Relaxed crystal structures

In3GaN4 (P63mc), relaxed in r2SCAN+rVV10:
{"group": "P6_3mc", "cell": {"a": 6.887, "c": 5.576}, "sites": [["In", "6c", 0.1695, 0.8305, 0], ["Ga", "2b", "1/3", "2/3", 0.4987], ["N", "2b", "1/3", "2/3", 0.1511], ["N", "6c", 0.1771, 0.8229, 0.6116]]}
